Relaxed structures from a DFT study of a Si dangling bond (backed by three N) near the interface of Si3N4 on the polar faces of GaN

They can include metastable forms and reference structures, such as a clean host or a free molecule. Learned potentials proposed many of the starting structures, and made any amorphous part.

A reaction's end (Ga75H21N146Si50), relaxed in HSE06:
292
Lattice="11.4786 0 0 -0.4415 11.4701 0 -0.2932 -0.2245 23.9293" pbc="T T T"
H 7.247 10.299 0.022
N 10.162 1.232 0.443
N 0.03 6.63 0.537
N 9.184 4.405 0.682
N 6.995 1.965 0.815
N 3.84 2.714 0.835
N 0.763 3.567 0.832
N 6.132 4.981 0.76
N 2.167 8.858 0.836
N 10.539 9.636 0.789
N 4.305 11.088 0.774
N 1.686 0.433 0.858
N 3.056 5.777 0.882
N 8.306 7.358 0.927
N 5.266 8.079 0.899
N 7.418 10.402 1.009
Ga 8.74 2.5 1.251
Ga 9.232 10.972 1.318
Ga 6.53 0.27 1.448
Ga 0.404 1.682 1.359
Ga 5.692 3.173 1.407
Ga 10.952 4.875 1.412
Ga 4.754 6.261 1.416
Ga 1.781 7.03 1.365
Ga 10.135 7.84 1.35
Ga 0.841 10.183 1.394
Ga 3.377 0.902 1.452
Ga 2.583 4.083 1.464
Ga 7.847 5.562 1.455
Ga 3.917 9.338 1.493
Ga 7 8.614 1.562
N 0.355 1.743 3.337
N 8.798 2.505 3.27
N 10.967 4.833 3.334
N 10.106 7.846 3.312
N 9.22 10.938 3.299
N 6.533 0.195 3.401
N 3.477 0.948 3.403
N 5.654 3.261 3.368
N 2.57 4 3.407
N 7.876 5.549 3.376
N 4.817 6.317 3.386
N 1.691 7.09 3.352
N 3.91 9.364 3.412
N 0.814 10.123 3.366
N 7.003 8.612 3.465
Ga 1.683 0.452 3.983
Ga 10.092 1.237 3.991
Ga 7.013 1.996 3.955
Ga 3.902 2.734 4.027
Ga 0.802 3.51 3.996
Ga 9.212 4.268 3.98
Ga 6.103 5.029 4.019
Ga 3.024 5.806 3.978
Ga -0.052 6.601 4.016
Ga 8.352 7.334 4.016
Ga 2.122 8.861 4.022
Ga 10.53 9.646 3.977
Ga 7.456 10.427 4.008
Ga 5.229 8.083 4.058
Ga 4.344 11.157 4.056
N 7.007 1.986 5.928
N 9.215 4.274 5.932
N 3.022 5.804 5.945
N 10.527 9.646 5.937
N 1.688 0.457 5.958
N 10.093 1.222 5.955
N 3.902 2.742 5.977
N 0.808 3.51 5.952
N 6.115 5.032 5.961
N -0.067 6.582 5.962
N 8.343 7.343 5.958
N 5.227 8.095 5.992
N 2.13 8.874 5.97
N 7.454 10.413 5.959
N 4.343 11.158 5.999
Ga 6.56 0.208 6.598
Ga 3.446 0.964 6.62
Ga 0.38 1.731 6.62
Ga 8.762 2.492 6.583
Ga 5.674 3.242 6.59
Ga 2.577 4.023 6.597
Ga 10.979 4.788 6.59
Ga 7.884 5.552 6.564
Ga 4.783 6.298 6.598
Ga 1.712 7.084 6.592
Ga 10.103 7.876 6.601
Ga 7.004 8.624 6.577
Ga 3.894 9.37 6.612
Ga 0.809 10.15 6.618
Ga 9.216 10.91 6.61
N 8.758 2.496 8.537
N 5.667 3.235 8.541
N 10.991 4.789 8.542
N 7.88 5.564 8.501
N 4.788 6.287 8.545
N 1.717 7.086 8.534
N 6.996 8.626 8.521
N 6.548 0.193 8.56
N 3.446 0.964 8.575
N 0.389 1.727 8.594
N 2.577 4.018 8.556
N 10.108 7.902 8.55
N 3.892 9.355 8.551
N 0.816 10.146 8.589
N 9.214 10.908 8.571
Ga 9.205 4.299 9.127
Ga -0.054 6.599 9.138
Ga 8.334 7.352 9.121
Ga 5.234 8.08 9.14
Ga 10.086 1.227 9.192
Ga 6.993 1.978 9.186
Ga 3.897 2.749 9.213
Ga 0.834 3.513 9.238
Ga 6.128 5.015 9.156
Ga 3.013 5.799 9.198
Ga 2.133 8.857 9.219
Ga 7.443 10.396 9.188
Ga 4.319 11.139 9.175
Ga 1.706 0.44 9.278
Ga 10.546 9.677 9.282
N 8.344 7.374 11.036
N 10.063 1.241 11.133
N 9.199 4.337 11.052
N 6.142 4.98 11.108
N 3.005 5.801 11.144
N -0.06 6.632 11.058
N 5.246 8.042 11.077
N 4.28 11.088 11.112
N 6.993 1.96 11.154
N 3.896 2.755 11.169
N 0.829 3.527 11.234
N 2.145 8.83 11.177
N 7.429 10.392 11.159
N 1.717 0.424 11.258
N 10.553 9.739 11.316
Ga 6.476 0.155 11.716
Ga 8.774 2.562 11.697
Ga 10.961 4.865 11.651
Ga 7.872 5.619 11.715
Ga 4.798 6.246 11.706
Ga 10.09 7.893 11.732
Ga 6.998 8.582 11.704
Ga 3.931 9.277 11.746
Ga 0.353 1.711 11.843
Ga 5.666 3.214 11.773
Ga 1.674 7.05 11.816
Ga 3.49 0.959 11.857
Ga 2.605 4.051 11.921
Ga 9.128 10.999 11.861
Ga 0.928 10.102 12.005
H 3.742 1.11 13.442
H 0.214 1.518 13.387
N 8.947 2.946 13.549
N 6.108 0.009 13.551
N 10.798 5.193 13.585
N 8.085 5.767 13.63
N 5.016 6.088 13.602
N 9.992 7.809 13.629
N 6.981 8.269 13.594
N 1.396 7.127 13.739
N 4.056 8.669 13.741
N 2.949 4.272 13.799
N 9.026 -0.004 13.938
N 5.576 3.124 13.871
H -0.015 4.53 14.007
N 1.565 9.81 13.959
H 6.545 3.377 14.09
Si 9.157 4.567 14.077
Si 8.398 7.407 14.149
H 4.264 9.602 14.125
Si 5.493 7.597 14.193
Si -0.222 6.83 14.263
Si 4.552 4.637 14.359
H 0.456 2.652 14.463
Si 2.38 8.333 14.48
H 9.323 10.972 14.487
Si 5.609 1.333 14.585
Si 6.961 11.178 14.622
Si 8.842 1.713 14.713
N 0.557 3.395 15.157
N 7.263 1.372 15.287
Si 2.178 3.907 15.271
Si 0.899 10.593 15.254
N 1.526 0.799 15.509
N 9.209 4.32 15.742
N 10.676 10.644 15.677
N 3.368 2.738 15.847
N 4.661 0.463 15.903
N 10.107 1.833 15.906
N 5.692 7.643 15.903
N 8.466 7.85 15.856
N 6.589 10.17 15.925
N -0.392 6.78 16.012
N 4.701 4.826 16.09
Si 10.618 3.456 16.171
N 2.805 8.037 16.169
Si -0.094 0.801 16.281
Si 3.025 1.175 16.279
H 9.048 5.106 16.356
N 1.948 5.25 16.403
Si 7.036 8.583 16.436
Si 9.804 7.577 16.896
Si 4.376 7.924 16.898
N 1.289 10.022 16.893
Si 5.273 10.862 16.916
Si 4.532 3.336 16.983
H 6.411 2.045 17.064
Si 3.443 5.39 17.204
Si 0.491 5.747 17.153
Si -0.362 10.194 17.297
N 4.246 9.574 17.52
N 11.069 4.21 17.612
Si 2.512 9.159 17.596
N 5.685 2.349 17.718
H 6.812 6.047 17.843
N 2.591 1.353 17.924
N 10.302 8.909 17.934
N -0.142 0.31 18.002
N 9.401 6.427 18.089
N 4.062 6.695 18.1
N 7.083 8.765 18.15
N 6.844 0.116 18.172
N 3.499 3.999 18.203
H 2.045 0.612 18.335
N 0.604 6.744 18.585
H 8.741 2.14 18.681
Si 7.931 5.988 18.797
Si 2.677 2.724 18.939
Si 7.368 10.357 18.875
Si 10.065 3.887 19.049
N 9.654 2.205 19.119
Si 5.901 1.273 19.15
N 8.359 4.424 19.34
N 2.112 8.842 19.33
Si 10.368 0.681 19.418
Si 10.569 6.51 19.374
N 8.979 10.67 19.494
Si 10.109 9.294 19.634
Si 6.504 8.121 19.714
Si 4.278 6.273 19.82
Si 1.604 7.262 19.933
N 4.981 -0.073 19.952
N 1.306 3.027 19.967
N 3.823 2.285 20.116
N 10.934 4.975 20.074
N 5.428 4.899 20.175
N 7.499 6.856 20.246
N 2.565 5.858 20.268
N 9.897 7.771 20.315
N 4.897 7.921 20.266
N 6.642 9.749 20.313
N 6.401 2.476 20.362
Si 7.112 4.042 20.436
N 2.142 0.316 20.502
Si 1.129 4.655 20.61
N -0.024 9.886 20.581
Si 1.721 10.06 20.571
Si 3.776 0.725 20.799
Si 4.899 3.359 20.755
Si 4.785 9.736 20.797
N 10.994 0.932 21.136
Si 1.134 1.598 21.051
H -0.381 10.698 21.098
N 0.696 7.358 21.545
Si 8.693 7.369 21.466
H 0.151 8.218 21.495
N 3.143 9.884 21.664
Si 7.265 10.087 21.912
N 8.373 0.274 22.15
N 7.365 4.298 22.173
N 0.775 4.826 22.319
N 8.2 8.737 22.32
N 4.519 3.627 22.412
N 9.546 6.022 22.358
N 5.533 10.143 22.397
H 7.571 0.816 22.485
N 4.075 0.933 22.473
Si 9.81 1.253 22.503
N 1.677 2.299 22.536
N 10.123 3.028 22.523
H 5.489 6.112 22.561
Si -0.167 6.231 22.64
Si 8.971 4.392 22.836
Si 5.787 4.716 22.938
Si 3.429 2.401 23.043
Si 0.381 3.349 23.039
Si 4.056 10.824 22.953
H 1.929 8.635 23.746
H 10.176 9.396 23.7
H 7.963 7.293 23.848
H 5.013 7.908 23.811

A reaction's end (Ga75H21N146Si50), relaxed in HSE06:
292
Lattice="11.4786 0 0 -0.4415 11.4701 0 -0.2932 -0.2245 23.9293" pbc="T T T"
H 7.296 10.276 0.028
N 10.197 1.216 0.485
N 0.06 6.625 0.554
N 9.243 4.376 0.662
N 7.029 1.943 0.841
N 3.895 2.707 0.83
N 6.107 4.966 0.826
N 2.188 8.853 0.844
N 10.559 9.627 0.8
N 4.326 11.084 0.771
N 1.71 0.43 0.858
N 0.858 3.573 0.879
N 3.102 5.779 0.894
N 8.331 7.343 0.93
N 5.288 8.08 0.926
N 7.446 10.387 1.018
Ga 8.765 2.499 1.257
Ga 9.254 10.961 1.343
Ga 3.404 0.902 1.447
Ga 0.444 1.688 1.38
Ga 5.731 3.158 1.418
Ga 10.994 4.859 1.419
Ga 7.872 5.534 1.409
Ga 1.81 7.023 1.374
Ga 10.156 7.827 1.358
Ga 0.863 10.179 1.397
Ga 6.554 0.253 1.456
Ga 2.657 4.08 1.495
Ga 4.776 6.283 1.492
Ga 3.938 9.341 1.498
Ga 7.027 8.6 1.57
N 8.822 2.499 3.28
N 10.993 4.826 3.343
N 10.126 7.841 3.319
N 9.24 10.932 3.315
N 6.553 0.181 3.411
N 3.495 0.945 3.404
N 0.379 1.74 3.351
N 5.678 3.245 3.389
N 2.606 3.999 3.432
N 7.9 5.537 3.355
N 4.833 6.319 3.436
N 1.713 7.084 3.361
N 3.927 9.363 3.419
N 0.832 10.12 3.37
N 7.024 8.605 3.474
Ga 1.704 0.447 3.989
Ga 10.113 1.235 3.999
Ga 7.037 1.985 3.959
Ga 3.93 2.725 4.042
Ga 0.83 3.509 4.002
Ga 9.231 4.265 3.977
Ga 6.133 5.018 4.018
Ga 3.04 5.804 4.007
Ga -0.034 6.595 4.019
Ga 8.369 7.317 4.011
Ga 2.139 8.858 4.025
Ga 10.549 9.64 3.983
Ga 7.475 10.418 4.016
Ga 5.249 8.091 4.074
Ga 4.361 11.155 4.06
N 7.022 1.981 5.935
N 9.227 4.274 5.933
N 10.539 9.645 5.942
N 1.699 0.456 5.964
N 10.106 1.222 5.962
N 3.914 2.739 5.991
N 0.821 3.51 5.959
N 6.13 5.03 5.964
N 3.03 5.805 5.965
N -0.056 6.581 5.966
N 8.353 7.339 5.956
N 5.237 8.099 6.005
N 2.139 8.874 5.974
N 7.466 10.411 5.967
N 4.353 11.159 6.004
Ga 6.57 0.207 6.6
Ga 3.456 0.963 6.624
Ga 0.391 1.731 6.623
Ga 8.774 2.492 6.584
Ga 5.688 3.241 6.59
Ga 2.587 4.021 6.604
Ga 10.989 4.787 6.59
Ga 7.896 5.55 6.564
Ga 4.797 6.298 6.598
Ga 1.719 7.087 6.598
Ga 10.11 7.875 6.599
Ga 7.017 8.622 6.578
Ga 3.902 9.372 6.616
Ga 0.818 10.151 6.62
Ga 9.226 10.911 6.612
N 8.761 2.499 8.538
N 5.67 3.238 8.543
N 10.992 4.793 8.544
N 7.882 5.567 8.502
N 4.789 6.291 8.547
N 1.714 7.094 8.539
N 10.107 7.907 8.55
N 6.998 8.629 8.522
N 6.55 0.196 8.563
N 3.447 0.968 8.579
N 0.39 1.731 8.598
N 2.578 4.021 8.561
N 3.89 9.36 8.555
N 0.816 10.153 8.593
N 9.216 10.912 8.574
Ga 9.205 4.302 9.126
Ga -0.057 6.605 9.136
Ga 8.334 7.356 9.119
Ga 5.233 8.085 9.135
Ga 10.087 1.231 9.192
Ga 6.995 1.981 9.185
Ga 3.899 2.754 9.21
Ga 0.832 3.518 9.237
Ga 6.128 5.019 9.151
Ga 3.011 5.805 9.193
Ga 2.13 8.865 9.223
Ga 7.444 10.399 9.186
Ga 4.32 11.144 9.172
Ga 1.707 0.446 9.28
Ga 10.545 9.681 9.281
N 8.332 7.382 11.034
N 10.056 1.249 11.134
N 9.189 4.343 11.051
N 6.131 4.988 11.101
N 2.991 5.813 11.138
N -0.075 6.643 11.055
N 5.234 8.053 11.072
N 4.272 11.098 11.107
N 6.987 1.966 11.154
N 3.89 2.763 11.165
N 0.817 3.535 11.235
N 2.13 8.844 11.182
N 7.423 10.397 11.156
N 1.713 0.436 11.262
N 10.543 9.748 11.316
Ga 10.949 4.876 11.643
Ga 6.47 0.161 11.707
Ga 8.766 2.569 11.697
Ga 7.859 5.627 11.705
Ga 4.786 6.256 11.69
Ga 10.075 7.904 11.731
Ga 6.985 8.59 11.699
Ga 3.919 9.288 11.739
Ga 3.488 0.97 11.848
Ga 0.346 1.718 11.84
Ga 5.66 3.223 11.767
Ga 1.658 7.06 11.81
Ga 2.594 4.06 11.906
Ga 9.119 11.006 11.858
Ga 0.911 10.118 12.008
H 3.773 1.133 13.442
H 0.204 1.506 13.384
N 6.09 0.001 13.536
N 8.934 2.957 13.553
N 10.771 5.215 13.573
N 8.056 5.775 13.621
N 4.991 6.102 13.584
N 9.957 7.827 13.628
N 6.951 8.277 13.588
N 1.357 7.154 13.729
N 4.018 8.689 13.73
N 2.931 4.284 13.782
N 9.006 0.009 13.939
N 5.555 3.133 13.861
H -0.038 4.553 13.989
N 1.508 9.845 13.971
H 6.522 3.38 14.093
Si 9.134 4.584 14.066
Si 8.364 7.413 14.144
H 4.233 9.62 14.116
Si 5.457 7.612 14.177
Si 4.532 4.651 14.337
Si -0.258 6.848 14.257
H 0.436 2.656 14.413
Si 2.332 8.368 14.464
H 9.3 10.987 14.494
Si 5.562 1.325 14.555
Si 6.937 11.177 14.612
Si 8.806 1.72 14.711
N 0.533 3.401 15.107
Si 2.153 3.913 15.245
N 7.226 1.371 15.272
Si 0.846 10.614 15.281
N 1.482 0.82 15.551
N 9.202 4.35 15.733
N 10.621 10.679 15.708
N 3.332 2.747 15.833
N 4.618 0.451 15.873
N 10.059 1.858 15.932
N 5.64 7.645 15.89
N 8.425 7.834 15.855
N 6.557 10.154 15.9
N -0.437 6.782 16.011
Si 10.607 3.475 16.12
N 4.679 4.841 16.065
N 2.736 8.082 16.142
Si -0.137 0.83 16.31
Si 3 1.19 16.292
H 9.034 5.125 16.359
N 1.924 5.263 16.373
Si 6.995 8.568 16.429
Si 4.512 3.349 16.949
Si 9.751 7.564 16.913
Si 4.31 7.951 16.858
N 1.223 10.048 16.926
Si 5.239 10.848 16.879
H 6.384 2.041 17.002
Si 0.482 5.777 17.133
Si 3.418 5.399 17.174
Si -0.431 10.22 17.326
N 4.198 9.585 17.494
N 5.642 2.321 17.647
N -0.371 4.171 17.576
Si 2.464 9.18 17.592
N 2.609 1.373 17.95
H 6.755 5.949 17.883
N 10.238 8.919 17.941
N -0.227 0.36 18.038
N 6.81 0.08 18.136
N 9.34 6.402 18.102
N 3.958 6.742 18.052
N 7.059 8.74 18.144
N 3.504 4.025 18.184
H 2.077 0.633 18.378
H 8.928 2.079 18.484
N 0.535 6.785 18.558
Si 7.879 5.864 18.83
Si 7.333 10.333 18.869
Si 2.757 2.743 18.973
Si 10.134 3.925 18.986
Si 5.814 1.223 19.068
N 8.436 4.3 19.178
N 9.491 2.185 19.338
N 2.084 8.862 19.328
Si 10.521 6.505 19.364
Si 10.353 0.632 19.523
N 8.948 10.647 19.539
Si 6.493 8.083 19.71
Si 10.083 9.278 19.652
Si 4.112 6.36 19.767
N 4.947 -0.133 19.913
Si 1.506 7.313 19.928
N 1.391 3.049 20.007
N 4.013 2.309 20.062
N 10.959 4.97 20.06
N 5.215 5.064 20.146
N 6.487 2.357 20.216
N 2.46 5.911 20.23
N 4.859 7.938 20.226
N 7.467 6.783 20.266
N 9.862 7.756 20.32
N 6.641 9.716 20.314
Si 7.946 3.171 20.382
N 2.185 0.35 20.514
Si 1.153 4.681 20.626
H 6.022 5.519 20.591
N -0.022 9.9 20.56
Si 1.738 10.084 20.581
Si 5.136 3.414 20.728
Si 3.833 0.758 20.787
Si 4.774 9.715 20.79
Si 1.18 1.62 21.081
H -0.387 10.677 21.121
N 11.034 0.92 21.166
Si 8.679 7.316 21.488
H 0.104 8.244 21.535
N 0.661 7.394 21.558
N 3.138 9.864 21.684
N 7.866 3.724 21.932
Si 7.277 10.065 21.91
N 8.43 0.258 22.184
N 0.829 4.855 22.335
N 8.197 8.703 22.32
N 4.635 3.602 22.396
N 9.58 5.997 22.371
N 5.544 10.127 22.385
N 4.154 0.925 22.455
N 1.792 2.311 22.547
H 7.649 0.789 22.586
Si 9.887 1.237 22.579
N 10.37 2.97 22.598
Si -0.15 6.238 22.662
Si 9.155 4.279 22.796
Si 4.075 10.807 22.949
Si 3.533 2.395 23.034
Si 5.561 4.971 23.011
Si 0.532 3.359 23.088
H 10.189 9.389 23.711
H 5.036 7.857 23.835
H 1.953 8.632 23.753
H 7.978 7.285 23.853
